Relaxed surfaces of HgLiPSBa2F2 (P2221)

Miller indices refer to the conventional cell with roughly a = 6.1 Å, b = 9.3 Å, c = 6.1 Å. A slab's termination, or an adsorbate's site, needn't be the most stable one. Unless it was free, the lattice is the bulk crystal's, which may come from another functional.

A (121) slab (16 Ba, 16 F, 8 Hg, 8 Li, 8 P and 8 S atoms), relaxed in r2SCAN with the first 32 atoms held:
64
Lattice="8.5652 0 0 -0.044 12.7602 0 0 0 27.2528" pbc="T T F"
Li 3.335 12.15 11.074
F 3.176 5.648 11.209
F 7.498 5.675 11.18
Li 7.295 11.933 11.315
Ba 3.206 3.059 11.727
P 3.184 9.367 11.662
Ba 7.489 3.108 11.772
S 7.467 9.479 11.763
S 5.359 0.406 12.213
Ba 1.054 6.827 12.25
Ba 5.337 6.777 12.205
P 1.076 0.518 12.315
Hg 1.341 10.805 12.56
F 1.078 4.233 12.772
F 5.335 4.215 12.792
Hg 5.028 10.403 13.004
Li 7.639 9.276 14.249
F 3.237 2.8 14.354
F 7.481 2.774 14.384
Li 3.034 9.058 14.489
P 7.489 6.493 14.836
Ba 3.228 0.234 14.946
Ba 7.511 0.184 14.901
S 3.206 6.605 14.938
Ba 1.076 3.903 15.379
Ba 5.359 3.952 15.424
S 1.054 10.292 15.388
P 5.337 10.404 15.489
Hg 5.646 7.931 15.734
F 5.383 1.358 15.947
F 1.074 1.341 15.966
Hg 0.767 7.529 16.178
F 7.446 8.439 8.048
F 3.19 8.462 7.985
Li 7.773 2.215 8.121
Li 3.057 2.071 8.324
P 7.469 12.226 8.434
Ba 3.186 5.9 8.69
Ba 7.456 5.896 8.674
S 3.135 12.333 8.717
Ba 1.042 9.685 8.876
Hg 5.633 0.972 9.017
S 1.063 3.436 9.028
P 5.278 3.423 8.953
Ba 5.305 9.761 8.96
F 1.037 7.098 9.584
F 5.328 7.107 9.585
Hg 0.783 0.407 9.8
Li 3.378 6.872 17.327
F 7.481 12.687 17.617
F 3.202 0.008 17.652
Li 7.553 6.182 17.894
S 7.419 3.638 18.086
Ba 7.497 10.079 18.118
Ba 3.203 10.171 18.115
Ba 1.029 1.102 18.51
Ba 5.403 1.059 18.475
S 5.45 7.379 18.496
P 1.166 7.62 18.662
P 3.211 3.397 18.756
Hg 5.122 4.903 18.834
Hg 1.766 5.312 18.934
F 1.041 11.343 19.068
F 5.36 11.282 19.113

A (120) slab (12 Ba, 12 F, 6 Hg, 6 Li, 6 P and 6 S atoms), relaxed in r2SCAN:
48
Lattice="6.0721 0 0 0 15.3438 0 0 0 25.8759" pbc="T T F"
Li 4.104 1.816 7.343
P 4.421 14.568 7.291
Ba 4.503 6.986 8.069
F 3.083 9.065 8.208
F 5.922 9.068 8.243
S 4.444 3.749 8.528
Hg 6.015 0.263 8.74
Ba 4.504 11.212 8.727
Hg 2.921 14.991 9.143
Ba 1.461 4.227 9.812
F 0.044 6.515 9.928
F 2.918 6.535 9.953
S 1.454 12.024 9.983
Ba 1.483 8.77 10.291
P 1.398 0.883 10.608
Li 0.252 13.871 10.831
P 4.527 9.569 11.562
Ba 4.478 1.93 11.739
Li 2.983 12.131 11.92
F 2.95 4.083 11.967
F 6.026 4.075 11.969
Ba 4.517 6.232 12.087
Hg 6.036 11.395 12.356
S 4.574 13.924 12.472
S 1.538 7.25 13.404
Hg 3 9.779 13.52
Ba 1.481 14.942 13.789
F 5.986 1.748 13.909
F 2.99 1.756 13.907
Li 6.019 9.043 13.956
Ba 1.442 3.9 14.137
P 1.491 11.606 14.314
Li 3.288 7.303 15.045
P 4.434 4.947 15.268
Ba 4.519 12.405 15.585
S 4.49 9.151 15.893
F 5.954 14.639 15.923
F 3.08 14.659 15.948
Ba 4.497 1.603 16.064
Hg 5.957 6.183 16.733
Hg 2.979 5.568 17.136
Ba 1.468 9.963 17.149
S 1.408 2.081 17.348
F 2.886 12.107 17.632
F 0.047 12.109 17.668
Ba 1.467 14.188 17.807
Li 1.068 4.015 18.533
P 1.385 6.607 18.585

A (121) slab (32 Ba, 32 F, 16 Hg, 16 Li, 16 P and 16 S atoms), relaxed in r2SCAN with the first 48 atoms held:
128
Lattice="12.7603 0 0 0.0591 17.1303 0 0 0 28.4977" pbc="T T F"
Li 9.279 0.894 12.319
Li 9.309 9.459 12.319
F 2.818 5.319 12.425
F 2.848 13.884 12.425
F 2.777 1.075 12.454
F 2.807 9.64 12.454
Li 9.077 5.5 12.56
Li 9.107 14.065 12.56
P 6.496 1.054 12.906
P 6.526 9.619 12.906
Ba 0.188 1.053 12.972
Ba 0.252 5.336 13.016
S 6.623 5.336 13.008
Ba 0.218 9.619 12.972
Ba 0.282 13.901 13.016
S 6.653 13.901 13.008
Ba 3.928 7.476 13.45
Ba 3.958 16.041 13.45
Ba 3.963 3.193 13.495
S 10.318 7.476 13.458
Ba 3.993 11.758 13.495
S 10.347 16.041 13.458
P 10.415 3.193 13.56
P 10.445 11.758 13.56
Hg 7.941 2.892 13.805
Hg 7.97 11.457 13.805
F 1.369 3.178 14.017
F 1.367 7.486 14.036
F 1.399 11.743 14.017
F 1.396 16.051 14.036
Hg 7.555 7.772 14.249
Hg 7.585 16.337 14.249
Li 6.419 5.164 15.494
Li 6.449 13.729 15.494
F 12.689 1.024 15.599
F 12.678 5.346 15.628
F 12.719 9.589 15.599
F 12.707 13.911 15.628
Li 6.188 1.205 15.734
Li 6.217 9.77 15.734
P 3.636 5.324 16.081
Ba 10.088 5.324 16.146
P 3.666 13.889 16.081
Ba 10.118 13.889 16.146
S 3.734 1.041 16.183
Ba 10.123 1.041 16.191
S 3.763 9.606 16.183
Ba 10.153 9.606 16.191
Hg 1.631 16.001 7.299
F 5.634 1.058 9.268
Li 12.06 5.047 9.314
F 5.601 5.354 9.32
F 5.649 9.608 9.251
Li 12.069 13.595 9.325
F 5.649 13.906 9.343
Li 11.951 1.259 9.53
Li 12 9.814 9.509
P 9.431 5.325 9.649
P 9.455 13.864 9.643
Ba 3.084 1.071 9.927
Ba 3.057 5.349 9.918
Ba 3.098 9.629 9.938
S 9.552 9.634 9.949
Ba 3.109 13.907 9.908
S 9.515 1.083 9.956
S 0.569 3.201 10.209
Ba 6.822 3.197 10.187
P 0.574 7.537 10.164
Ba 6.851 11.748 10.189
S 0.599 11.759 10.204
P 0.556 16.124 10.173
Hg 10.886 7.266 10.289
Ba 6.896 7.483 10.255
Ba 6.924 16.051 10.251
Hg 10.864 15.804 10.358
F 4.232 3.213 10.798
F 4.252 7.477 10.8
F 4.262 11.768 10.798
F 4.278 16.044 10.799
Hg 10.319 3.51 11.082
Hg 10.352 12.058 11.087
Ba 1.06 3.172 16.65
S 7.457 3.196 16.648
Ba 1.124 7.446 16.631
S 7.529 11.748 16.633
Ba 1.082 11.788 16.658
Ba 1.161 16.016 16.731
P 7.617 16.031 16.72
P 7.548 7.471 16.759
Hg 5.062 7.16 16.972
Hg 5.145 15.674 17.053
F 11.229 3.217 17.217
F 11.276 7.471 17.218
F 11.269 11.731 17.218
F 11.297 16.033 17.2
Hg 4.598 3.529 17.526
Hg 4.502 12.396 17.772
Li 3.782 0.69 18.58
Li 3.999 9.517 18.592
F 9.844 5.319 18.84
F 9.868 13.904 18.833
F 9.887 1.059 18.87
F 9.907 9.627 18.87
S 0.79 5.467 19.333
S 0.731 13.82 19.264
Ba 7.281 0.995 19.396
P 0.612 1.057 19.422
Li 3.27 5.259 19.406
Ba 7.252 5.293 19.4
Ba 7.331 9.638 19.375
Ba 7.309 13.936 19.47
S 4.854 16.007 19.637
S 4.545 7.384 19.703
Ba 10.98 7.443 19.734
Ba 11.116 15.996 19.73
Ba 11.033 3.211 19.753
Ba 11.041 11.825 19.752
Li 3.078 14.335 19.765
P 0.553 9.646 19.935
P 4.733 3.135 19.993
Hg 2.073 7.773 20.034
Hg 2.448 2.369 20.085
P 4.768 11.65 20.06
Hg 2.386 11.201 20.198
F 8.481 3.196 20.326
F 8.422 7.449 20.345
F 8.504 11.754 20.354
F 8.574 16.027 20.407

A (121) slab (32 Ba, 32 F, 16 Hg, 16 Li, 16 P and 16 S atoms), relaxed in r2SCAN with the first 48 atoms held:
128
Lattice="12.7603 0 0 0.0591 17.1303 0 0 0 28.4977" pbc="T T F"
Li 9.279 0.894 12.319
Li 9.309 9.459 12.319
F 2.818 5.319 12.425
F 2.848 13.884 12.425
F 2.777 1.075 12.454
F 2.807 9.64 12.454
Li 9.077 5.5 12.56
Li 9.107 14.065 12.56
P 6.496 1.054 12.906
P 6.526 9.619 12.906
Ba 0.188 1.053 12.972
Ba 0.252 5.336 13.016
S 6.623 5.336 13.008
Ba 0.218 9.619 12.972
Ba 0.282 13.901 13.016
S 6.653 13.901 13.008
Ba 3.928 7.476 13.45
Ba 3.958 16.041 13.45
Ba 3.963 3.193 13.495
S 10.318 7.476 13.458
Ba 3.993 11.758 13.495
S 10.347 16.041 13.458
P 10.415 3.193 13.56
P 10.445 11.758 13.56
Hg 7.941 2.892 13.805
Hg 7.97 11.457 13.805
F 1.369 3.178 14.017
F 1.367 7.486 14.036
F 1.399 11.743 14.017
F 1.396 16.051 14.036
Hg 7.555 7.772 14.249
Hg 7.585 16.337 14.249
Li 6.419 5.164 15.494
Li 6.449 13.729 15.494
F 12.689 1.024 15.599
F 12.678 5.346 15.628
F 12.719 9.589 15.599
F 12.707 13.911 15.628
Li 6.188 1.205 15.734
Li 6.217 9.77 15.734
P 3.636 5.324 16.081
Ba 10.088 5.324 16.146
P 3.666 13.889 16.081
Ba 10.118 13.889 16.146
S 3.734 1.041 16.183
Ba 10.123 1.041 16.191
S 3.763 9.606 16.183
Ba 10.153 9.606 16.191
Hg 1.485 16.049 7.397
F 5.634 9.606 9.243
F 5.624 1.056 9.262
F 5.6 5.353 9.317
F 5.642 13.903 9.336
Li 12.113 5.079 9.357
Li 12.092 13.618 9.371
Li 11.932 1.27 9.548
Li 11.995 9.805 9.529
P 9.409 5.323 9.671
P 9.43 13.859 9.664
Ba 3.08 1.078 9.928
Ba 3.057 5.348 9.918
Ba 3.081 9.629 9.937
S 9.538 9.64 9.947
Ba 3.109 13.897 9.907
S 9.499 1.084 9.951
S 0.569 3.196 10.225
Ba 6.823 3.192 10.178
P 0.561 7.53 10.151
Ba 6.891 7.49 10.248
Ba 6.849 11.737 10.178
S 0.597 11.762 10.224
P 0.532 16.105 10.175
Ba 6.917 16.05 10.245
Hg 10.861 7.252 10.293
Hg 10.814 15.81 10.342
F 4.233 3.211 10.8
F 4.244 7.479 10.801
F 4.26 11.764 10.8
F 4.265 16.043 10.797
Hg 10.333 3.508 11.075
Hg 10.356 12.043 11.077
Ba 1.059 3.172 16.65
Ba 1.119 7.446 16.631
S 7.515 11.75 16.648
S 7.455 3.196 16.654
Ba 1.077 11.783 16.652
Ba 1.16 16.018 16.73
P 7.612 16.031 16.721
P 7.546 7.473 16.762
Hg 5.062 7.157 16.975
Hg 5.139 15.672 17.052
F 11.229 3.218 17.218
F 11.274 7.47 17.22
F 11.265 11.732 17.22
F 11.3 16.03 17.204
Hg 4.597 3.535 17.528
Hg 4.534 12.354 17.727
Li 3.781 0.692 18.582
Li 3.978 9.516 18.597
F 9.847 5.319 18.843
F 9.873 13.903 18.836
F 9.89 1.056 18.873
F 9.9 9.627 18.873
S 0.796 5.466 19.345
S 0.747 13.807 19.269
Ba 7.286 0.998 19.399
P 0.615 1.055 19.415
Li 3.276 5.256 19.431
Ba 7.255 5.29 19.402
Ba 7.323 9.636 19.377
Ba 7.311 13.934 19.465
S 4.86 16.005 19.631
S 4.55 7.391 19.71
Ba 10.977 7.444 19.735
Li 3.105 14.312 19.742
Ba 11.118 15.996 19.732
Ba 11.038 3.21 19.753
Ba 11.036 11.82 19.753
P 0.558 9.647 19.877
P 4.735 3.134 19.994
Hg 2.073 7.775 20.027
P 4.754 11.662 20.044
Hg 2.447 2.37 20.086
Hg 2.361 11.24 20.158
F 8.487 3.194 20.33
F 8.421 7.45 20.348
F 8.5 11.753 20.358
F 8.578 16.025 20.407

A (110) slab (12 Ba, 12 F, 6 Hg, 6 Li, 6 P and 6 S atoms), relaxed in r2SCAN:
48
Lattice="6.0721 0 0 0 11.223 0 0 0 29.4531" pbc="T T F"
Ba 1.44 0.523 8.131
S 4.613 6.103 8.195
Li 3.232 4.235 8.368
F 0.093 9.692 8.373
F 2.864 9.73 8.384
P 4.492 1.859 8.577
Ba 1.495 7.535 8.74
Hg 5.913 3.909 8.836
Ba 4.522 10.085 10.301
P 1.564 4.572 10.485
Hg 3.122 2.587 10.602
F 2.976 8.048 10.874
F 0.028 8.061 10.892
Li 0.047 2.314 11.143
S 1.516 0.346 11.337
Ba 4.543 6.013 11.402
S 4.568 2.88 12.999
Ba 1.507 8.521 12.978
Li 3.073 0.895 13.214
F 0.022 6.415 13.498
F 3.017 6.436 13.504
P 4.547 9.819 13.793
Hg 6.068 0.575 13.851
Ba 1.53 4.286 13.872
Ba 4.566 6.937 15.581
Hg 3.032 10.648 15.602
P 1.511 1.404 15.66
F 6.053 4.786 15.949
F 3.058 4.808 15.956
Li 0.037 10.328 16.239
Ba 4.543 2.702 16.475
S 1.532 8.343 16.454
Ba 1.507 5.21 18.051
S 4.552 10.877 18.116
Li 3.083 8.909 18.31
F 3.064 3.162 18.562
F 6.012 3.175 18.579
Hg 0.086 8.636 18.851
P 4.6 6.651 18.968
Ba 1.486 1.138 19.152
Hg 2.877 7.314 20.617
Ba 4.531 3.688 20.713
P 1.456 9.364 20.876
F 3.129 1.531 21.08
F 5.9 1.493 21.069
Li 0.196 6.988 21.085
S 1.577 5.12 21.258
Ba 4.476 10.7 21.322

A (210) slab (16 Ba, 16 F, 8 Hg, 8 Li, 8 P and 8 S atoms), relaxed in r2SCAN:
64
Lattice="6.0721 0 0 0 19.8581 0 0 0 26.8734" pbc="T T F"
P 4.582 9.111 8.139
Ba 1.518 7.661 8.301
Hg 6.06 11.012 8.298
Li 0.05 1.206 8.41
Ba 4.454 17.961 8.503
S 1.449 19.334 8.784
F 0.141 5.792 9.08
F 2.977 5.848 9.089
F 3.095 16.001 9.143
F 5.891 16.035 9.158
Hg 3.079 10.687 9.261
P 1.456 12.462 9.549
S 4.614 2.252 9.718
Ba 1.594 3.914 10.108
Ba 4.526 14.073 10.06
Li 2.961 0.6 10.442
Ba 4.601 6.793 10.884
Li 0.167 10.359 10.971
Ba 1.472 16.794 11.002
Hg 6.04 0.333 11.2
S 1.518 8.384 11.358
P 4.526 18.26 11.64
F 0.048 4.908 11.947
F 3.073 4.926 11.946
F 3.025 14.883 11.993
F 6.043 14.872 11.999
S 4.579 11.411 12.378
P 1.541 1.623 12.637
Li 3.054 9.551 12.917
Ba 1.506 12.956 12.948
Ba 4.582 3.048 13.037
Hg 2.956 19.501 13.115
Ba 1.546 5.962 13.836
Hg 5.992 9.367 13.758
Ba 4.542 15.912 13.926
Li 0.018 19.317 13.957
P 4.577 7.388 14.237
S 1.543 17.457 14.496
F 0.037 4.084 14.928
F 3.084 4.102 14.926
F 3.007 13.996 14.874
F 6.061 13.985 14.881
P 1.49 10.608 15.233
S 4.554 0.626 15.515
Hg 3.004 8.677 15.673
Ba 4.508 12.074 15.872
Li 3.204 18.509 15.902
Ba 1.565 2.217 15.989
Li 5.997 8.41 16.432
Ba 4.63 5.096 16.765
Ba 1.49 14.795 16.813
S 1.578 6.758 17.155
P 4.492 16.406 17.325
Hg 0.043 18.182 17.612
F 2.855 12.834 17.715
F 0.059 12.867 17.73
F 3.177 3.218 17.794
F 6.013 3.162 17.785
S 4.485 9.534 18.089
Ba 1.418 10.907 18.37
Li 3.086 7.804 18.463
Ba 4.554 1.35 18.573
Hg 3.024 17.856 18.576
P 1.546 19.757 18.734
